Relaxed structures from a DFT study of cyclo[C(CH2CH3)CH2CH2CHCH] adsorbed on Ir(211)

They can include metastable forms and reference structures, such as a clean host or a free molecule. Learned potentials proposed many of the starting structures, and made any amorphous part.

A slab (C7H11Ir72), relaxed in rev-vdW-DF2 with the first 36 atoms held:
90
Lattice="10.5678 0 0 -2.1136 10.3543 0 0 0 27.5" pbc="T T F"
Ir 9.511 0.863 6
Ir 7.397 2.589 6
Ir 5.284 4.314 6
Ir 3.17 6.04 6
Ir 1.057 7.766 6
Ir -1.057 9.492 6
Ir 3.523 0 6.788
Ir 1.409 1.726 6.788
Ir -0.705 3.451 6.788
Ir 7.75 5.177 6.788
Ir 5.636 6.903 6.788
Ir 3.523 8.629 6.788
Ir 5.988 0.863 7.575
Ir 3.875 2.589 7.575
Ir 1.761 4.314 7.575
Ir -0.352 6.04 7.575
Ir 8.102 7.766 7.575
Ir 5.988 9.492 7.575
Ir 0 0 8.363
Ir 8.454 1.726 8.363
Ir 6.341 3.451 8.363
Ir 4.227 5.177 8.363
Ir 2.114 6.903 8.363
Ir 0 8.629 8.363
Ir 2.466 0.863 9.151
Ir 0.352 2.589 9.151
Ir 8.806 4.314 9.151
Ir 6.693 6.04 9.151
Ir 4.579 7.766 9.151
Ir 2.466 9.492 9.151
Ir 7.045 0 9.938
Ir 4.932 1.726 9.938
Ir 2.818 3.451 9.938
Ir 0.705 5.177 9.938
Ir -1.409 6.903 9.938
Ir 7.045 8.629 9.938
Ir 9.496 0.841 10.718
Ir 7.379 2.571 10.712
Ir 5.268 4.295 10.716
Ir 3.156 6.022 10.72
Ir 1.041 7.747 10.719
Ir -1.07 9.467 10.722
Ir 1.392 1.7 11.456
Ir 9.84 3.423 11.456
Ir 7.731 5.159 11.456
Ir 5.62 6.877 11.458
Ir 3.506 8.608 11.455
Ir 1.392 10.328 11.456
Ir 6.003 0.873 12.267
Ir 3.886 2.586 12.263
Ir 1.77 4.323 12.253
Ir -0.351 6.055 12.261
Ir 8.082 7.787 12.29
Ir 5.999 9.5 12.272
Ir 0.007 0.009 13.126
Ir 8.453 1.723 13.131
Ir 6.347 3.452 13.13
Ir 2.117 6.907 13.148
Ir 4.228 5.178 13.155
Ir 0.003 8.632 13.155
Ir 2.449 0.852 13.775
Ir 0.345 2.581 13.775
Ir 8.798 4.295 13.776
Ir 6.684 6.005 13.774
Ir 4.57 7.74 13.769
Ir 2.459 9.48 13.779
Ir 4.86 1.678 14.51
Ir 2.752 3.381 14.501
Ir 0.645 5.103 14.5
Ir 9.119 6.804 14.497
Ir 4.856 10.265 14.547
Ir 7.027 8.579 14.576
H 9.872 0.179 16.326
H 5.685 2.294 16.332
H 8.192 2.206 16.379
C 6.874 9.891 16.373
C 7.632 0.125 16.551
H 5.005 7.393 16.628
C 6.895 8.504 16.734
C 7.617 1.561 17.066
H 7.802 8.042 17.132
H 3.696 9.358 17.176
C 6.241 2.157 17.308
C 5.53 8.104 17.288
C 4.764 9.442 17.419
H 6.303 3.171 17.731
H 5.61 1.536 17.958
H 8.168 1.563 18.03
H 5.639 7.603 18.263
H 4.829 9.797 18.466

A slab (C7H11Ir72), relaxed in rev-vdW-DF2 with the first 36 atoms held:
90
Lattice="10.5678 0 0 -2.1136 10.3543 0 0 0 27.5" pbc="T T F"
Ir 9.511 0.863 6
Ir 7.397 2.589 6
Ir 5.284 4.314 6
Ir 3.17 6.04 6
Ir 1.057 7.766 6
Ir -1.057 9.492 6
Ir 3.523 0 6.788
Ir 1.409 1.726 6.788
Ir -0.705 3.451 6.788
Ir 7.75 5.177 6.788
Ir 5.636 6.903 6.788
Ir 3.523 8.629 6.788
Ir 5.988 0.863 7.575
Ir 3.875 2.589 7.575
Ir 1.761 4.314 7.575
Ir -0.352 6.04 7.575
Ir 8.102 7.766 7.575
Ir 5.988 9.492 7.575
Ir 0 0 8.363
Ir 8.454 1.726 8.363
Ir 6.341 3.451 8.363
Ir 4.227 5.177 8.363
Ir 2.114 6.903 8.363
Ir 0 8.629 8.363
Ir 2.466 0.863 9.151
Ir 0.352 2.589 9.151
Ir 8.806 4.314 9.151
Ir 6.693 6.04 9.151
Ir 4.579 7.766 9.151
Ir 2.466 9.492 9.151
Ir 7.045 0 9.938
Ir 4.932 1.726 9.938
Ir 2.818 3.451 9.938
Ir 0.705 5.177 9.938
Ir -1.409 6.903 9.938
Ir 7.045 8.629 9.938
Ir 9.497 0.843 10.715
Ir 7.383 2.57 10.72
Ir 5.267 4.295 10.716
Ir 3.157 6.016 10.717
Ir 1.041 7.745 10.717
Ir -1.078 9.473 10.716
Ir 1.39 1.705 11.454
Ir 9.845 3.429 11.455
Ir 7.732 5.153 11.456
Ir 5.621 6.882 11.452
Ir 3.503 8.6 11.456
Ir 1.386 10.329 11.455
Ir 5.993 0.873 12.252
Ir 3.871 2.601 12.262
Ir 1.749 4.34 12.299
Ir -0.342 6.052 12.275
Ir 8.134 7.754 12.29
Ir 5.999 9.495 12.254
Ir 8.455 1.72 13.148
Ir 4.236 5.189 13.139
Ir 2.116 6.906 13.131
Ir 0.002 8.636 13.12
Ir 0.003 0.005 13.15
Ir 6.338 3.453 13.152
Ir 2.458 0.844 13.772
Ir 0.339 2.556 13.777
Ir 8.785 4.284 13.757
Ir 6.669 6.028 13.777
Ir 4.568 7.755 13.776
Ir 2.463 9.486 13.772
Ir 4.878 1.646 14.498
Ir 2.792 3.374 14.505
Ir 6.967 8.572 14.498
Ir 4.875 10.28 14.499
Ir 0.654 5.075 14.574
Ir 9.087 6.853 14.562
H 0.607 8.799 16.025
H 2.353 7.181 16.197
H 3.08 3.734 16.497
C -0.594 5.861 16.522
C 0.854 5.61 16.619
C -0.897 7.284 16.553
H 9.252 5.095 16.814
C 0.404 8.047 16.803
C 1.52 6.974 16.886
H 8.775 7.611 17.092
H 0.68 3.567 17.305
C 2.756 4.136 17.505
C 1.274 4.466 17.532
H 3.394 5.014 17.68
H 0.318 8.6 17.753
H 1.952 6.952 17.903
H 3.015 3.347 18.225
H 1.009 4.769 18.567

A slab (C7H11Ir72), relaxed in rev-vdW-DF2 with the first 36 atoms held:
90
Lattice="10.5678 0 0 -2.1136 10.3543 0 0 0 27.5" pbc="T T F"
Ir 9.511 0.863 6
Ir 7.397 2.589 6
Ir 5.284 4.314 6
Ir 3.17 6.04 6
Ir 1.057 7.766 6
Ir -1.057 9.492 6
Ir 3.523 0 6.788
Ir 1.409 1.726 6.788
Ir -0.705 3.451 6.788
Ir 7.75 5.177 6.788
Ir 5.636 6.903 6.788
Ir 3.523 8.629 6.788
Ir 5.988 0.863 7.575
Ir 3.875 2.589 7.575
Ir 1.761 4.314 7.575
Ir -0.352 6.04 7.575
Ir 8.102 7.766 7.575
Ir 5.988 9.492 7.575
Ir 0 0 8.363
Ir 8.454 1.726 8.363
Ir 6.341 3.451 8.363
Ir 4.227 5.177 8.363
Ir 2.114 6.903 8.363
Ir 0 8.629 8.363
Ir 2.466 0.863 9.151
Ir 0.352 2.589 9.151
Ir 8.806 4.314 9.151
Ir 6.693 6.04 9.151
Ir 4.579 7.766 9.151
Ir 2.466 9.492 9.151
Ir 7.045 0 9.938
Ir 4.932 1.726 9.938
Ir 2.818 3.451 9.938
Ir 0.705 5.177 9.938
Ir -1.409 6.903 9.938
Ir 7.045 8.629 9.938
Ir 9.496 0.841 10.718
Ir 7.379 2.572 10.712
Ir 5.268 4.295 10.716
Ir 3.156 6.022 10.72
Ir 1.041 7.747 10.719
Ir -1.07 9.467 10.722
Ir 1.392 1.7 11.456
Ir 9.84 3.423 11.456
Ir 7.731 5.159 11.456
Ir 5.62 6.877 11.458
Ir 3.506 8.608 11.455
Ir 1.392 10.328 11.456
Ir 6.003 0.873 12.268
Ir 3.886 2.586 12.263
Ir 1.77 4.323 12.253
Ir -0.351 6.055 12.261
Ir 8.082 7.787 12.289
Ir 6 9.5 12.272
Ir 0.007 0.009 13.126
Ir 8.453 1.724 13.131
Ir 6.348 3.453 13.131
Ir 2.118 6.907 13.148
Ir 4.228 5.178 13.156
Ir 0.004 8.633 13.155
Ir 2.449 0.852 13.774
Ir 0.345 2.581 13.775
Ir 8.798 4.296 13.776
Ir 6.684 6.006 13.775
Ir 4.571 7.74 13.77
Ir 2.46 9.48 13.779
Ir 4.86 1.679 14.51
Ir 2.753 3.381 14.501
Ir 0.645 5.103 14.5
Ir 9.119 6.805 14.497
Ir 4.856 10.264 14.548
Ir 7.03 8.58 14.576
H 9.858 0.212 16.305
H 5.659 2.283 16.334
H 8.163 2.213 16.395
C 6.871 9.911 16.367
C 7.623 0.125 16.554
H 5.052 7.377 16.648
C 6.92 8.526 16.733
C 7.592 1.558 17.075
H 7.835 8.083 17.133
H 3.706 9.318 17.167
C 6.208 2.139 17.314
C 5.565 8.106 17.298
C 4.77 9.428 17.419
H 6.256 3.146 17.751
H 5.575 1.501 17.946
H 8.139 1.562 18.042
H 5.689 7.618 18.278
H 4.818 9.788 18.466

A slab (C7H11Ir72), relaxed in rev-vdW-DF2 with the first 36 atoms held:
90
Lattice="10.5678 0 0 -2.1136 10.3543 0 0 0 27.5" pbc="T T F"
Ir 9.511 0.863 6
Ir 7.397 2.589 6
Ir 5.284 4.314 6
Ir 3.17 6.04 6
Ir 1.057 7.766 6
Ir -1.057 9.492 6
Ir 3.523 0 6.788
Ir 1.409 1.726 6.788
Ir -0.705 3.451 6.788
Ir 7.75 5.177 6.788
Ir 5.636 6.903 6.788
Ir 3.523 8.629 6.788
Ir 5.988 0.863 7.575
Ir 3.875 2.589 7.575
Ir 1.761 4.314 7.575
Ir -0.352 6.04 7.575
Ir 8.102 7.766 7.575
Ir 5.988 9.492 7.575
Ir 0 0 8.363
Ir 8.454 1.726 8.363
Ir 6.341 3.451 8.363
Ir 4.227 5.177 8.363
Ir 2.114 6.903 8.363
Ir 0 8.629 8.363
Ir 2.466 0.863 9.151
Ir 0.352 2.589 9.151
Ir 8.806 4.314 9.151
Ir 6.693 6.04 9.151
Ir 4.579 7.766 9.151
Ir 2.466 9.492 9.151
Ir 7.045 0 9.938
Ir 4.932 1.726 9.938
Ir 2.818 3.451 9.938
Ir 0.705 5.177 9.938
Ir -1.409 6.903 9.938
Ir 7.045 8.629 9.938
Ir 9.495 0.845 10.715
Ir 7.384 2.564 10.716
Ir 5.267 4.295 10.717
Ir 3.149 6.022 10.717
Ir 1.042 7.746 10.716
Ir -1.072 9.474 10.72
Ir 1.39 1.703 11.455
Ir 9.846 3.429 11.453
Ir 7.73 5.15 11.455
Ir 5.612 6.878 11.456
Ir 3.505 8.61 11.452
Ir 1.389 10.332 11.456
Ir 5.971 0.892 12.29
Ir 3.885 2.601 12.275
Ir 1.788 4.308 12.299
Ir -0.34 6.039 12.262
Ir 8.111 7.773 12.252
Ir 5.99 9.503 12.254
Ir 10.562 -0.001 13.148
Ir 6.347 3.454 13.119
Ir 4.23 5.18 13.131
Ir 2.123 6.914 13.139
Ir 8.458 1.73 13.15
Ir 0.003 8.626 13.153
Ir 2.44 0.836 13.757
Ir 0.323 2.569 13.777
Ir 8.79 4.303 13.772
Ir 6.689 6.036 13.771
Ir 4.571 7.753 13.776
Ir 2.459 9.466 13.777
Ir 0.633 5.136 14.504
Ir 9.091 6.835 14.498
Ir 6.984 8.559 14.499
Ir 4.892 10.267 14.498
Ir 4.898 1.647 14.563
Ir 2.728 3.381 14.572
H 6.363 4.107 15.999
H 4.425 5.481 16.212
C 3.756 2.316 16.524
H 0.946 5.493 16.495
C 5.211 2.317 16.551
C 3.208 3.68 16.619
H 3.157 1.452 16.818
C 5.685 3.751 16.791
C 4.402 4.615 16.891
H 5.72 1.512 17.091
H 1.239 3.09 17.29
C 1.998 3.852 17.528
C 1.376 5.237 17.511
H 6.261 3.788 17.73
H 2.103 6.035 17.718
H 4.295 5.018 17.914
H 0.534 5.319 18.211
H 2.342 3.644 18.563

A slab (C7H11Ir72), relaxed in rev-vdW-DF2 with the first 36 atoms held:
90
Lattice="10.5678 0 0 -2.1136 10.3543 0 0 0 27.5" pbc="T T F"
Ir 9.511 0.863 6
Ir 7.397 2.589 6
Ir 5.284 4.314 6
Ir 3.17 6.04 6
Ir 1.057 7.766 6
Ir -1.057 9.492 6
Ir 3.523 0 6.788
Ir 1.409 1.726 6.788
Ir -0.705 3.451 6.788
Ir 7.75 5.177 6.788
Ir 5.636 6.903 6.788
Ir 3.523 8.629 6.788
Ir 5.988 0.863 7.575
Ir 3.875 2.589 7.575
Ir 1.761 4.314 7.575
Ir -0.352 6.04 7.575
Ir 8.102 7.766 7.575
Ir 5.988 9.492 7.575
Ir 0 0 8.363
Ir 8.454 1.726 8.363
Ir 6.341 3.451 8.363
Ir 4.227 5.177 8.363
Ir 2.114 6.903 8.363
Ir 0 8.629 8.363
Ir 2.466 0.863 9.151
Ir 0.352 2.589 9.151
Ir 8.806 4.314 9.151
Ir 6.693 6.04 9.151
Ir 4.579 7.766 9.151
Ir 2.466 9.492 9.151
Ir 7.045 0 9.938
Ir 4.932 1.726 9.938
Ir 2.818 3.451 9.938
Ir 0.705 5.177 9.938
Ir -1.409 6.903 9.938
Ir 7.045 8.629 9.938
Ir 9.496 0.841 10.717
Ir 7.379 2.573 10.714
Ir 5.269 4.296 10.716
Ir 3.157 6.022 10.72
Ir 1.041 7.748 10.72
Ir -1.07 9.466 10.721
Ir 1.39 1.699 11.456
Ir 9.839 3.423 11.456
Ir 7.731 5.158 11.456
Ir 5.62 6.876 11.457
Ir 3.506 8.607 11.455
Ir 1.392 10.329 11.456
Ir 6.006 0.873 12.264
Ir 3.881 2.591 12.256
Ir 1.768 4.323 12.253
Ir -0.351 6.054 12.262
Ir 8.082 7.785 12.289
Ir 5.999 9.498 12.27
Ir 0.006 0.008 13.126
Ir 8.452 1.721 13.128
Ir 6.343 3.447 13.144
Ir 2.118 6.905 13.148
Ir 4.228 5.177 13.154
Ir 0.003 8.632 13.152
Ir 2.449 0.85 13.776
Ir 0.346 2.58 13.776
Ir 8.797 4.292 13.777
Ir 6.682 6.006 13.775
Ir 4.571 7.741 13.77
Ir 2.459 9.482 13.779
Ir 4.853 1.666 14.501
Ir 2.759 3.376 14.502
Ir 0.644 5.102 14.502
Ir 9.118 6.803 14.497
Ir 4.854 10.265 14.549
Ir 7.031 8.582 14.578
H 9.873 0.244 16.274
H 8.006 2.246 16.253
C 6.89 9.941 16.363
C 7.64 0.142 16.544
H 5.123 7.349 16.726
C 6.953 8.56 16.739
C 7.54 1.593 17.009
H 6.474 1.883 17.048
H 7.877 8.127 17.128
H 3.731 9.291 17.052
C 5.61 8.133 17.328
C 4.771 9.434 17.38
H 9.277 1.605 18.341
H 5.757 7.71 18.335
C 8.205 1.85 18.369
H 4.723 9.803 18.42
H 8.113 2.913 18.636
H 7.743 1.262 19.176
